Relaxed surfaces of Ti6OC5 (P4/mmm)

Miller indices refer to the conventional cell with roughly a = 3.0 Å, c = 13.0 Å. A slab's termination, or an adsorbate's site, needn't be the most stable one. Unless it was free, the lattice is the bulk crystal's, which may come from another functional.

A (001) slab with TiO beyond the crystal's formula (C5O2Ti7), relaxed in r2SCAN:
14
Lattice="3.0534 0 0 0 3.0534 0 0 0 27.653" pbc="T T F"
O 1.527 1.527 7.264
Ti 0 0 7.505
C 0 0 9.454
Ti 1.527 1.527 9.601
Ti 0 0 11.705
C 1.527 1.527 11.66
C 0 0 13.826
Ti 1.527 1.527 13.826
Ti 0 0 15.948
C 1.527 1.527 15.993
Ti 1.527 1.527 18.052
C 0 0 18.199
Ti 0 0 20.148
O 1.527 1.527 20.389
